Relaxed structures from a DFT study of interstitial H in amorphous In-Ga oxide (In:Ga = 1:5)

They can include metastable forms and reference structures, such as a clean host or a free molecule. Learned potentials proposed many of the starting structures, and made any amorphous part.

A periodic cell (Ga60HIn12O108, charge +1), relaxed in r2SCAN:
181
Lattice="13.1346 0 0 0 13.1346 0 0 0 13.1346" pbc="T T T"
O 9.368 1.812 0.204
O 6.767 9.655 0.211
H 8.105 11.606 0.197
Ga 0.589 6.593 0.409
O 1.116 12.748 0.48
Ga 10.479 7.538 0.738
O 9.499 9.144 0.739
Ga 2.354 9.48 0.718
O 11.985 10.763 0.684
O 7.689 4.612 0.955
O 8.754 11.64 0.954
Ga 0.073 3.412 1.133
Ga 3.175 2.177 1.184
O 4.604 7.272 1.17
O 1.84 7.765 1.227
O 6.881 0.719 1.338
In 6.408 2.978 1.566
O 0.159 5.229 1.569
Ga 10.12 2.184 1.804
In 5.548 9.054 1.823
O 3.513 0.464 1.914
O 1.534 2.546 1.943
O 4.38 3.325 1.921
Ga 5.19 12.831 1.859
O 11.82 2.7 2.049
O 9.966 6.331 2.048
Ga 2.014 12.498 2.026
O 11.699 8.174 2.22
O 2.261 10.629 2.19
Ga 8.661 10.08 2.255
Ga 8.193 12.919 2.28
Ga 8.685 5.102 2.412
Ga 11.841 10.004 2.406
O 5.388 11.068 2.424
Ga 3.223 7.197 2.551
O 7.491 8.752 2.805
O 9.604 0.731 2.931
O 9.469 3.543 2.929
O 2.697 5.481 2.933
O 10.218 10.484 3.222
O 4.407 8.393 3.439
O 1.286 0.082 3.532
Ga 3.88 4.164 3.54
Ga 10.913 7.131 3.505
O 7.869 11.512 3.453
O 6.654 3.067 3.648
In 0.739 5.342 3.632
O 5.717 0.17 3.663
Ga 1.342 2.001 3.745
Ga 1.585 9.826 3.748
O 13.001 10.359 3.696
O 7.776 5.865 3.819
O 1.859 8.004 3.903
Ga 6.123 11.538 4.128
In 11.136 3.775 4.204
O 11.863 5.748 4.159
O 0.161 3.374 4.299
Ga 7.946 7.682 4.273
O 2.968 2.763 4.354
O 4.957 5.227 4.492
O 9.739 8.033 4.569
Ga 6.631 4.649 4.661
Ga 9.841 0.729 4.824
O 11.238 1.854 5.104
Ga 10.033 10.524 5.084
In 6.253 1.504 5.168
Ga 4.962 8.635 5.165
O 5.081 10.512 5.307
O 1.899 10.705 5.349
Ga 1.525 12.585 5.315
O 8.332 1.582 5.503
O 6.646 7.965 5.531
O 1.214 5.865 5.58
O 1.195 1.371 5.657
Ga 2.065 7.478 5.689
O 9.764 12.27 5.698
O 9.749 4.395 5.801
O 3.3 0.007 5.891
O 11.468 9.672 5.966
Ga 3.096 1.989 6.081
Ga 12.794 2.308 6.113
O 6.372 12.572 6.118
O 3.796 7.718 6.212
O 13.034 12.068 6.186
O 8.641 9.962 6.297
Ga 0.16 10.173 6.306
O 4.857 2.43 6.395
O 7.117 4.121 6.398
Ga 8.68 3.081 6.52
Ga 4.594 11.963 6.457
Ga 10.542 8.309 6.78
O 1.056 8.529 6.795
O 12.257 3.917 6.874
Ga 13.017 5.63 6.855
O 11.533 6.716 6.92
O 9.049 7.2 6.976
Ga 10.014 5.63 7.14
In 8.113 11.847 7.092
O 3.779 5.22 7.41
In 7.465 8.445 7.475
O 2.212 2.875 7.553
O 12.494 1.452 7.775
In 5.489 4.054 7.75
Ga 12.809 12.779 7.845
Ga 4.325 7.016 7.922
O 9.481 2.311 7.99
O 5.472 8.628 8.088
O 6.69 1.751 8.22
O 4.356 11.437 8.187
Ga 2.303 4.623 8.285
O 0.86 5.697 8.322
O 0.12 10.208 8.268
O 1.372 12.9 8.527
O 5.821 6.042 8.645
O 10.397 9.188 8.555
In 11.415 2.992 8.71
Ga 1.488 8.836 8.659
O 3.615 0.782 8.841
Ga 1.925 1.547 8.799
O 10.047 4.815 8.781
O 7.288 10.509 8.845
O 2.869 7.507 8.931
O 8.575 12.732 8.921
Ga 8.276 1.422 9.046
Ga 5.437 10.185 9.027
O 11.477 12.132 8.952
Ga 11.731 10.307 9.22
Ga 5.214 1.514 9.276
Ga 2.852 12.03 9.292
O 8.022 7.542 9.409
O 2.471 10.173 9.632
O 5.047 3.314 9.728
Ga 9.56 8.295 9.943
Ga 6.709 6.504 10.142
O 0.678 7.92 10.122
O 1.08 2.231 10.226
O 12.267 4.257 10.208
O 2.353 4.738 10.157
Ga 8.241 11.42 10.281
Ga 10.788 5.288 10.394
O 10.972 1.719 10.504
Ga 2.067 6.603 10.478
O 10.864 7.11 10.506
Ga 11.208 13.045 10.551
O 5.486 0.565 10.809
O 8.239 1.819 10.844
O 4.91 10.3 10.77
Ga 0.806 4.04 11.032
O 11.717 9.768 11.011
O 7.145 4.935 11.059
O 2.622 12.574 11.084
Ga 12.382 8.019 11.182
O 8.815 9.508 11.186
O 9.837 12.024 11.213
Ga 3.153 9.576 11.262
Ga 5.512 3.926 11.418
O 12.715 12.664 11.536
O 3.196 7.717 11.572
Ga 9.761 2.471 11.684
O 6.24 7.52 11.659
O 9.855 4.353 11.776
O 7.256 11.831 11.805
Ga 4.016 0.291 11.872
In 1.103 1.026 11.936
O 0.947 5.848 11.917
In 7.031 0.806 12.239
O 4.465 5.15 12.174
Ga 8.312 5.2 12.448
Ga 7.762 8.431 12.391
O 1.387 9.973 12.367
Ga 5.652 10.839 12.384
O 0.361 2.973 12.547
Ga 4.601 6.894 12.504
In 10.328 10.546 12.542
O 3.091 1.742 12.552
O 6.067 2.647 12.67
O 8.901 6.953 12.665
Ga 0.243 11.382 12.713
O 12.114 7.451 12.915
O 3.995 9.827 13.086
O 5.027 12.459 13.111

A periodic cell (Ga60HIn12O108, charge +1), relaxed in HSE06:
181
Lattice="13.1346 0 0 0 13.1346 0 0 0 13.1346" pbc="T T T"
O 9.382 1.818 0.214
O 6.746 9.642 0.195
H 8.098 11.604 0.194
Ga 0.588 6.588 0.408
O 1.108 12.759 0.489
Ga 10.472 7.546 0.738
O 9.505 9.155 0.74
Ga 2.34 9.486 0.711
O 11.954 10.783 0.68
O 8.74 11.638 0.949
O 7.701 4.603 0.957
Ga 0.082 3.401 1.13
Ga 3.177 2.169 1.195
O 4.587 7.304 1.153
O 1.834 7.769 1.223
O 6.87 0.714 1.335
In 6.402 2.988 1.56
O 0.174 5.217 1.564
Ga 10.144 2.173 1.809
In 5.561 9.048 1.827
O 3.515 0.453 1.911
O 4.381 3.315 1.931
Ga 5.188 12.819 1.855
O 1.546 2.553 1.952
O 11.848 2.647 2.022
O 9.959 6.338 2.04
Ga 2.007 12.504 2.031
O 11.681 8.186 2.219
O 2.258 10.637 2.183
Ga 8.659 10.083 2.255
Ga 8.188 12.919 2.268
Ga 8.697 5.095 2.408
Ga 11.814 10.016 2.396
O 5.379 11.057 2.418
Ga 3.219 7.213 2.549
O 7.493 8.751 2.791
O 9.586 0.735 2.936
O 9.519 3.557 2.919
O 2.692 5.501 2.949
O 10.202 10.48 3.238
O 4.443 8.364 3.439
O 7.85 11.514 3.435
O 1.294 0.094 3.539
Ga 3.864 4.169 3.536
Ga 10.906 7.133 3.496
O 6.681 3.054 3.632
In 0.731 5.328 3.624
O 5.708 0.158 3.663
Ga 1.563 9.85 3.737
O 12.989 10.386 3.659
Ga 1.333 2.009 3.751
O 7.775 5.852 3.808
O 1.885 8.045 3.901
O 11.857 5.745 4.133
Ga 6.112 11.53 4.117
In 11.131 3.785 4.238
O 0.146 3.379 4.287
Ga 7.943 7.671 4.252
O 2.953 2.776 4.363
O 4.967 5.2 4.482
Ga 6.636 4.629 4.649
O 9.727 8.021 4.555
Ga 9.829 0.731 4.824
O 11.226 1.855 5.102
Ga 10.032 10.519 5.1
In 6.257 1.494 5.151
Ga 4.97 8.632 5.166
O 5.075 10.514 5.301
O 1.87 10.72 5.338
Ga 1.516 12.597 5.32
O 8.325 1.588 5.51
O 6.663 7.981 5.52
O 1.192 5.902 5.552
O 1.184 1.382 5.659
Ga 2.067 7.5 5.679
O 9.744 12.271 5.69
O 9.744 4.393 5.819
O 3.291 0.009 5.901
O 11.476 9.668 5.967
Ga 3.105 1.989 6.079
Ga 12.776 2.291 6.118
O 6.368 12.569 6.123
O 3.801 7.713 6.208
O 13.039 12.076 6.215
O 8.645 9.975 6.32
Ga 0.167 10.184 6.328
O 4.873 2.422 6.375
O 7.111 4.121 6.394
Ga 8.668 3.083 6.532
Ga 4.591 11.965 6.456
Ga 13.027 5.618 6.843
Ga 10.579 8.309 6.813
O 1.079 8.549 6.799
O 12.26 3.909 6.864
O 11.547 6.707 6.914
O 9.079 7.217 6.992
Ga 10.024 5.637 7.141
In 8.104 11.853 7.091
O 3.788 5.212 7.417
In 7.48 8.445 7.458
O 2.244 2.86 7.568
In 5.49 4.05 7.742
O 12.468 1.452 7.779
Ga 4.329 7.014 7.919
Ga 12.819 12.791 7.868
O 9.469 2.33 8.007
O 5.494 8.625 8.076
O 6.692 1.756 8.241
O 4.344 11.417 8.177
Ga 2.316 4.614 8.289
O 0.872 5.675 8.301
O 0.121 10.196 8.28
O 1.385 12.91 8.534
O 5.819 6.037 8.641
O 10.422 9.18 8.571
In 11.407 2.994 8.708
Ga 1.494 8.83 8.666
Ga 1.962 1.543 8.82
O 10.068 4.822 8.777
O 7.285 10.529 8.85
O 3.639 0.768 8.852
O 2.873 7.502 8.93
O 8.575 12.736 8.91
Ga 5.443 10.18 9.016
O 11.503 12.131 8.979
Ga 8.277 1.421 9.056
Ga 11.742 10.309 9.24
Ga 5.222 1.522 9.294
Ga 2.855 12.021 9.296
O 8.024 7.549 9.399
O 2.468 10.168 9.643
O 5.057 3.323 9.725
Ga 9.562 8.29 9.946
Ga 6.715 6.504 10.127
O 0.672 7.909 10.118
O 1.107 2.225 10.236
O 12.266 4.241 10.209
O 2.345 4.743 10.157
Ga 8.232 11.436 10.277
Ga 10.793 5.278 10.397
O 10.956 1.716 10.505
Ga 2.063 6.603 10.478
O 10.86 7.099 10.514
Ga 11.206 13.048 10.567
O 5.479 0.585 10.832
O 4.918 10.292 10.758
O 8.241 1.797 10.857
Ga 0.808 4.036 11.032
O 11.708 9.75 11.018
O 7.146 4.946 11.062
O 2.623 12.58 11.08
Ga 12.38 8.008 11.186
O 8.812 9.494 11.186
O 9.841 12.004 11.201
Ga 3.159 9.572 11.263
Ga 5.519 3.933 11.418
O 6.232 7.513 11.641
O 3.195 7.713 11.564
O 12.71 12.681 11.556
Ga 9.755 2.467 11.693
O 9.843 4.349 11.766
O 7.253 11.84 11.802
Ga 4.009 0.284 11.881
In 1.106 1.027 11.943
O 0.942 5.849 11.915
In 7.019 0.808 12.245
O 4.479 5.147 12.19
Ga 8.311 5.204 12.45
Ga 7.744 8.425 12.373
O 1.356 9.984 12.38
Ga 5.647 10.836 12.372
O 0.382 2.972 12.546
Ga 4.597 6.894 12.496
In 10.318 10.535 12.531
O 3.089 1.727 12.569
O 6.082 2.659 12.672
O 8.885 6.958 12.672
Ga 0.227 11.396 12.732
O 12.109 7.441 12.919
O 3.965 9.845 13.056
O 5.025 12.448 13.109

A periodic cell (Ga60HIn12O108, charge -1), relaxed in r2SCAN:
181
Lattice="13.1346 0 0 0 13.1346 0 0 0 13.1346" pbc="T T T"
O 9.277 1.72 0.102
O 6.64 9.598 0.177
Ga 0.583 6.521 0.425
O 1.056 12.585 0.447
Ga 2.156 9.433 0.589
Ga 10.458 7.531 0.715
O 9.341 9.059 0.744
O 11.667 10.84 0.696
H 11.561 0.316 0.844
O 7.665 4.636 0.943
Ga 0.035 3.374 1.135
O 8.669 11.573 1.078
Ga 3.157 2.14 1.194
O 4.583 7.305 1.181
O 1.821 7.706 1.226
O 6.844 0.708 1.415
Ga 10.614 1.409 1.403
In 6.463 2.951 1.585
O 0.173 5.17 1.591
O 3.466 0.386 1.835
O 1.486 2.464 1.93
O 11.613 2.87 1.927
O 4.377 3.27 1.918
In 5.505 9.07 1.858
Ga 5.18 12.824 1.864
O 9.958 6.295 2.016
Ga 1.98 12.398 1.991
O 2.257 10.534 2.138
O 11.638 8.193 2.211
Ga 8.592 10.13 2.298
Ga 8.2 12.877 2.28
Ga 8.687 5.053 2.427
Ga 11.729 10.025 2.371
O 5.347 11.061 2.444
Ga 3.194 7.194 2.553
O 9.64 0.681 2.898
O 2.692 5.464 2.936
O 7.413 8.823 2.862
O 9.227 3.521 3.131
O 10.158 10.444 3.283
O 1.307 0.039 3.514
Ga 3.896 4.14 3.526
Ga 10.885 7.094 3.48
O 4.381 8.369 3.481
O 12.975 10.464 3.543
O 7.815 11.592 3.593
O 5.527 0.156 3.721
Ga 1.337 1.965 3.744
O 6.5 3.064 3.672
In 0.73 5.317 3.654
O 7.672 5.916 3.744
Ga 1.5 9.794 3.691
O 1.806 7.984 3.919
In 11.065 3.719 3.952
O 11.855 5.714 4.121
Ga 6.056 11.551 4.145
O 0.117 3.335 4.243
O 2.945 2.753 4.348
Ga 7.93 7.688 4.258
O 4.917 5.233 4.51
O 9.718 7.991 4.544
Ga 6.609 4.673 4.634
Ga 9.838 0.728 4.763
O 11.208 1.881 5.073
Ga 10.075 10.502 5.12
In 6.225 1.507 5.151
Ga 4.979 8.621 5.197
O 1.84 10.655 5.307
Ga 1.5 12.554 5.296
O 5.06 10.508 5.352
O 8.319 1.536 5.503
O 1.154 1.364 5.638
O 1.243 5.848 5.593
O 6.67 7.976 5.564
Ga 2.084 7.472 5.701
O 9.837 12.28 5.689
O 9.839 4.428 5.814
O 3.24 13.115 5.935
O 11.532 9.635 5.974
Ga 3.074 1.976 6.077
Ga 12.745 2.344 6.07
O 3.812 7.694 6.243
O 13.056 12.036 6.229
O 6.322 12.613 6.167
O 7.139 4.115 6.344
O 8.683 9.974 6.302
O 4.83 2.421 6.387
Ga 8.736 3.107 6.399
Ga 0.208 10.148 6.397
Ga 4.569 11.976 6.486
O 12.346 3.931 6.943
Ga 13.08 5.632 6.903
Ga 10.626 8.313 6.881
O 1.111 8.509 6.859
O 11.611 6.726 6.964
O 9.13 7.211 7.002
In 8.132 11.895 6.981
Ga 10.086 5.628 7.161
O 3.846 5.181 7.452
In 7.548 8.443 7.495
O 2.219 2.844 7.572
O 12.467 1.472 7.747
In 5.566 4 7.77
Ga 12.817 12.825 7.846
O 9.482 2.402 7.943
Ga 4.377 6.979 7.948
O 5.533 8.596 8.079
O 6.646 1.882 8.226
O 4.332 11.389 8.205
Ga 2.361 4.583 8.309
O 0.982 5.75 8.333
O 0.148 10.164 8.347
O 10.407 9.217 8.595
O 1.379 12.877 8.565
In 11.427 3.036 8.723
O 5.895 6.018 8.658
Ga 1.511 8.784 8.736
O 7.341 10.531 8.741
O 3.655 0.749 8.849
Ga 1.971 1.518 8.83
O 10.146 4.882 8.838
O 8.531 12.82 8.799
O 11.48 12.148 8.919
Ga 8.269 1.512 8.973
O 2.946 7.508 8.994
Ga 5.513 10.179 8.958
Ga 5.218 1.533 9.337
Ga 11.737 10.337 9.273
Ga 2.855 11.991 9.343
O 8.105 7.55 9.445
O 2.51 10.124 9.729
O 5.018 3.327 9.778
Ga 9.64 8.312 10.055
Ga 8.247 11.499 10.139
O 12.34 4.271 10.227
O 2.387 4.673 10.175
Ga 6.803 6.479 10.153
O 0.717 7.897 10.21
O 1.109 2.173 10.256
Ga 10.919 5.389 10.446
O 10.976 1.745 10.468
Ga 2.066 6.531 10.5
Ga 11.206 13.072 10.515
O 11.012 7.207 10.569
O 5.103 10.167 10.733
O 8.223 1.88 10.765
O 5.535 0.6 10.857
Ga 0.846 3.969 11.075
O 7.195 4.884 11.053
Ga 3.43 9.371 11.149
O 11.628 9.887 11.06
O 9.795 12.083 11.108
O 2.671 12.578 11.103
O 8.767 9.521 11.215
Ga 12.549 8.315 11.406
Ga 5.583 3.873 11.459
O 12.699 12.653 11.488
Ga 9.743 2.493 11.638
O 3.292 7.567 11.572
O 7.266 11.875 11.637
O 6.291 7.426 11.704
O 9.92 4.359 11.766
Ga 4.071 0.284 11.908
In 1.12 0.929 11.959
O 1.038 5.745 11.976
In 7.188 0.789 12.283
O 4.544 5.023 12.338
Ga 5.803 10.896 12.304
Ga 8.362 5.164 12.453
Ga 7.793 8.412 12.462
O 0.8 9.704 12.512
O 3.089 1.711 12.561
O 0.36 2.888 12.565
Ga 4.679 6.777 12.556
O 8.95 6.916 12.598
O 6.139 2.588 12.694
In 9.909 10.758 12.681
Ga 13.087 11.327 12.735
O 12.125 7.372 12.948
O 3.72 9.898 12.913
O 5.073 12.403 13.11

A periodic cell (Ga60HIn12O108, charge -1), relaxed in HSE06:
181
Lattice="13.1346 0 0 0 13.1346 0 0 0 13.1346" pbc="T T T"
O 9.292 1.712 0.089
O 6.628 9.592 0.164
Ga 0.581 6.51 0.424
O 1.048 12.593 0.454
Ga 2.131 9.431 0.589
Ga 10.454 7.528 0.717
O 9.341 9.055 0.746
O 11.64 10.851 0.704
H 11.555 0.304 0.868
O 7.677 4.617 0.94
Ga 0.04 3.363 1.136
O 8.666 11.559 1.076
Ga 3.151 2.125 1.206
O 4.571 7.323 1.171
O 1.812 7.701 1.224
O 6.834 0.699 1.398
Ga 10.607 1.408 1.411
In 6.442 2.961 1.577
O 0.19 5.155 1.589
O 3.467 0.373 1.837
O 1.486 2.456 1.939
O 11.619 2.861 1.923
O 4.366 3.261 1.924
In 5.504 9.069 1.852
Ga 5.177 12.809 1.855
O 9.957 6.284 2.006
Ga 1.972 12.4 1.995
O 2.23 10.538 2.134
O 11.618 8.196 2.21
Ga 8.589 10.122 2.299
Ga 8.189 12.866 2.266
Ga 8.689 5.046 2.421
Ga 11.702 10.024 2.374
O 5.328 11.051 2.44
Ga 3.19 7.204 2.552
O 7.403 8.817 2.841
O 9.616 0.679 2.895
O 2.684 5.478 2.95
O 9.248 3.532 3.136
O 10.14 10.434 3.301
O 1.312 0.042 3.522
Ga 3.875 4.141 3.522
Ga 10.871 7.087 3.472
O 4.403 8.352 3.478
O 12.955 10.456 3.536
O 7.793 11.582 3.57
O 5.535 0.147 3.712
O 6.52 3.049 3.653
In 0.724 5.308 3.652
O 7.655 5.902 3.725
Ga 1.481 9.807 3.688
Ga 1.332 1.965 3.753
In 11.074 3.719 3.947
O 1.828 8.011 3.92
O 11.853 5.709 4.095
Ga 6.043 11.541 4.13
O 0.114 3.335 4.237
Ga 7.914 7.674 4.23
O 2.936 2.755 4.355
O 4.918 5.203 4.503
O 9.692 7.972 4.517
Ga 6.606 4.654 4.619
Ga 9.826 0.732 4.756
In 6.229 1.499 5.129
O 11.201 1.881 5.062
Ga 10.062 10.495 5.137
Ga 4.982 8.62 5.193
O 5.056 10.512 5.348
O 1.817 10.666 5.3
Ga 1.497 12.561 5.303
O 8.314 1.548 5.501
O 1.147 1.369 5.642
O 1.227 5.878 5.574
O 6.679 7.988 5.552
Ga 2.088 7.488 5.697
O 9.811 12.281 5.675
O 9.842 4.433 5.819
O 3.238 13.116 5.942
O 11.526 9.636 5.988
Ga 3.086 1.974 6.077
Ga 12.731 2.332 6.069
O 3.819 7.693 6.243
O 6.321 12.615 6.169
O 7.135 4.118 6.335
O 8.671 9.992 6.325
O 13.064 12.04 6.252
O 4.846 2.413 6.367
Ga 8.732 3.118 6.393
Ga 0.209 10.156 6.409
Ga 4.573 11.978 6.488
O 12.353 3.922 6.939
Ga 13.092 5.618 6.896
Ga 10.671 8.314 6.933
O 1.127 8.526 6.86
O 11.63 6.719 6.964
O 9.165 7.233 7.012
In 8.123 11.907 6.979
Ga 10.097 5.636 7.153
O 3.861 5.173 7.461
In 7.563 8.443 7.473
O 2.249 2.831 7.585
O 12.444 1.472 7.744
In 5.572 3.996 7.763
O 9.473 2.429 7.944
Ga 4.383 6.978 7.947
Ga 12.829 12.838 7.86
O 5.559 8.601 8.076
O 6.641 1.902 8.248
O 4.336 11.383 8.203
Ga 2.376 4.577 8.313
O 0.994 5.729 8.319
O 0.148 10.149 8.355
O 10.429 9.216 8.618
O 1.394 12.887 8.567
In 11.423 3.042 8.715
O 5.896 6.018 8.658
Ga 1.517 8.779 8.74
Ga 2.003 1.515 8.85
O 10.168 4.89 8.828
O 7.34 10.567 8.759
O 8.538 12.845 8.78
O 3.677 0.744 8.862
O 11.509 12.149 8.939
Ga 8.27 1.532 8.97
O 2.945 7.499 8.985
Ga 5.524 10.18 8.959
Ga 11.75 10.343 9.293
Ga 2.859 11.983 9.342
Ga 5.223 1.546 9.36
O 8.11 7.562 9.433
O 2.521 10.118 9.728
O 5.024 3.341 9.78
Ga 6.812 6.49 10.143
Ga 9.643 8.312 10.066
Ga 8.246 11.544 10.127
O 12.337 4.256 10.23
O 2.379 4.676 10.174
O 0.724 7.897 10.22
O 1.132 2.166 10.267
Ga 10.924 5.386 10.441
O 10.965 1.742 10.457
Ga 2.07 6.53 10.503
Ga 11.206 13.075 10.525
O 11.007 7.2 10.58
O 5.107 10.176 10.734
O 8.23 1.876 10.764
O 5.53 0.622 10.884
Ga 0.846 3.966 11.076
O 7.197 4.899 11.052
O 11.627 9.877 11.066
O 9.806 12.058 11.093
O 2.67 12.583 11.094
Ga 3.439 9.371 11.151
O 8.77 9.503 11.234
Ga 12.557 8.32 11.421
Ga 5.589 3.889 11.457
O 12.688 12.667 11.512
Ga 9.747 2.495 11.633
O 3.311 7.563 11.55
O 7.277 11.907 11.632
O 6.295 7.424 11.698
O 9.911 4.358 11.752
Ga 4.065 0.269 11.915
In 1.122 0.926 11.963
O 1.04 5.742 11.976
In 7.187 0.815 12.283
Ga 5.834 10.907 12.288
O 4.561 5.029 12.353
Ga 8.362 5.163 12.453
Ga 7.791 8.405 12.464
O 0.763 9.712 12.533
O 3.086 1.688 12.579
O 0.372 2.882 12.568
Ga 4.683 6.783 12.554
O 8.942 6.91 12.611
O 6.153 2.608 12.694
In 9.895 10.749 12.68
Ga 13.066 11.34 12.76
O 3.682 9.889 12.907
O 12.126 7.366 12.953
O 5.061 12.378 13.105

A periodic cell (Ga60HIn12O108, charge +1), relaxed in r2SCAN:
181
Lattice="13.1346 0 0 0 13.1346 0 0 0 13.1346" pbc="T T T"
O 9.352 1.81 0.186
O 6.715 9.632 0.195
Ga 0.592 6.557 0.395
O 1.12 12.716 0.462
Ga 10.491 7.521 0.723
O 9.466 9.082 0.701
Ga 2.294 9.447 0.705
O 11.982 10.758 0.726
O 7.693 4.603 0.948
O 8.787 11.566 0.907
Ga 0.079 3.384 1.12
Ga 3.184 2.157 1.164
O 4.594 7.304 1.16
O 1.832 7.73 1.22
O 6.893 0.712 1.33
In 6.411 2.979 1.576
O 0.16 5.199 1.558
Ga 10.114 2.18 1.79
O 3.521 0.437 1.871
O 1.541 2.516 1.927
O 4.379 3.305 1.916
In 5.601 9.019 1.883
Ga 5.21 12.819 1.854
O 11.818 2.68 2.023
O 9.975 6.316 2.036
Ga 2.024 12.478 2.007
Ga 8.282 12.851 2.144
O 11.7 8.164 2.211
Ga 8.673 10.119 2.207
O 2.229 10.602 2.173
Ga 8.687 5.099 2.405
Ga 11.852 9.988 2.445
O 5.374 11.045 2.413
Ga 3.229 7.189 2.552
O 7.532 8.765 2.809
O 9.61 0.726 2.899
O 9.47 3.538 2.92
O 2.702 5.467 2.916
O 10.221 10.45 3.236
O 7.869 11.544 3.427
O 1.304 0.058 3.52
Ga 3.881 4.152 3.531
Ga 10.919 7.118 3.497
O 4.433 8.356 3.463
O 6.657 3.07 3.649
In 0.743 5.319 3.616
O 5.644 0.158 3.666
Ga 1.347 1.981 3.732
O 7.774 5.866 3.807
Ga 1.61 9.814 3.758
O 13.003 10.287 3.766
O 1.887 7.992 3.893
Ga 6.136 11.542 4.105
In 11.139 3.763 4.195
O 11.872 5.734 4.15
O 2.968 2.753 4.345
O 0.16 3.354 4.275
Ga 7.966 7.683 4.274
O 4.956 5.222 4.479
O 9.756 8.003 4.582
Ga 6.632 4.654 4.664
Ga 9.825 0.713 4.786
In 6.25 1.494 5.138
O 11.226 1.838 5.086
Ga 10.017 10.502 5.086
Ga 4.979 8.626 5.186
O 5.107 10.504 5.301
O 1.936 10.703 5.345
Ga 1.541 12.574 5.31
O 8.328 1.569 5.493
O 6.661 7.944 5.535
O 1.194 1.359 5.64
O 1.224 5.847 5.563
Ga 2.076 7.46 5.68
O 9.764 12.261 5.68
O 9.753 4.387 5.793
O 3.302 0.004 5.906
O 11.448 9.671 5.99
Ga 3.106 1.981 6.069
Ga 12.783 2.278 6.095
O 6.368 12.583 6.109
O 3.8 7.709 6.221
O 13.049 12.053 6.177
O 8.616 9.961 6.289
Ga 0.149 10.159 6.274
O 4.868 2.424 6.381
O 7.125 4.124 6.397
Ga 4.599 11.952 6.443
Ga 8.682 3.07 6.505
Ga 13.025 5.607 6.836
Ga 10.562 8.293 6.806
O 1.052 8.519 6.766
O 12.265 3.895 6.854
O 11.545 6.697 6.921
O 9.064 7.195 6.993
Ga 10.02 5.618 7.135
In 8.109 11.859 7.056
O 3.79 5.201 7.403
O 2.23 2.852 7.549
In 7.476 8.438 7.477
O 12.489 1.432 7.761
In 5.499 4.032 7.754
Ga 12.819 12.761 7.837
Ga 4.326 6.997 7.927
O 9.485 2.305 7.98
O 5.478 8.611 8.088
O 6.692 1.764 8.228
O 4.36 11.42 8.174
Ga 2.311 4.604 8.273
O 0.866 5.675 8.305
O 0.103 10.181 8.254
O 1.384 12.887 8.52
Ga 1.468 8.813 8.637
O 10.386 9.192 8.572
In 11.424 2.985 8.696
O 5.815 6.025 8.659
Ga 1.945 1.53 8.797
O 10.064 4.806 8.778
O 7.285 10.497 8.837
O 3.633 0.762 8.878
O 2.856 7.491 8.918
O 11.486 12.122 8.947
O 8.567 12.72 8.899
Ga 8.284 1.414 9.036
Ga 5.434 10.168 9.023
Ga 11.735 10.298 9.238
Ga 5.232 1.502 9.298
Ga 2.862 12.011 9.281
O 8.027 7.539 9.415
O 2.452 10.158 9.606
O 5.038 3.299 9.739
Ga 9.561 8.292 9.966
O 2.359 4.717 10.143
Ga 6.712 6.505 10.147
O 0.667 7.909 10.117
O 1.085 2.204 10.218
O 12.277 4.242 10.203
Ga 8.303 11.36 10.218
Ga 10.809 5.291 10.388
O 10.979 1.711 10.49
Ga 2.056 6.583 10.466
O 10.878 7.114 10.505
Ga 11.213 13.038 10.539
O 5.539 0.53 10.82
O 8.251 1.809 10.835
O 4.892 10.299 10.759
Ga 0.817 4.014 11.024
O 11.692 9.789 11.041
O 7.135 4.924 11.054
O 2.643 12.533 11.084
Ga 12.382 8.053 11.196
O 8.794 9.533 11.178
Ga 3.101 9.558 11.235
O 9.828 12.024 11.187
Ga 5.491 3.943 11.417
O 12.704 12.655 11.543
O 3.183 7.706 11.556
Ga 9.777 2.47 11.668
O 6.243 7.518 11.662
O 9.862 4.345 11.761
O 7.279 11.814 11.803
Ga 4.038 0.262 11.858
In 1.119 0.995 11.927
O 0.963 5.814 11.909
O 4.449 5.16 12.186
In 7.046 0.871 12.268
Ga 8.312 5.182 12.434
Ga 7.781 8.428 12.412
O 1.319 9.924 12.352
Ga 5.513 10.75 12.439
O 3.111 1.717 12.529
O 0.376 2.943 12.536
Ga 4.598 6.907 12.496
O 8.906 6.928 12.628
In 10.27 10.623 12.636
H 7.843 11.589 12.6
O 6.048 2.671 12.677
Ga 0.21 11.357 12.714
O 12.125 7.42 12.908
O 3.907 9.833 13.041
O 5.052 12.431 13.1
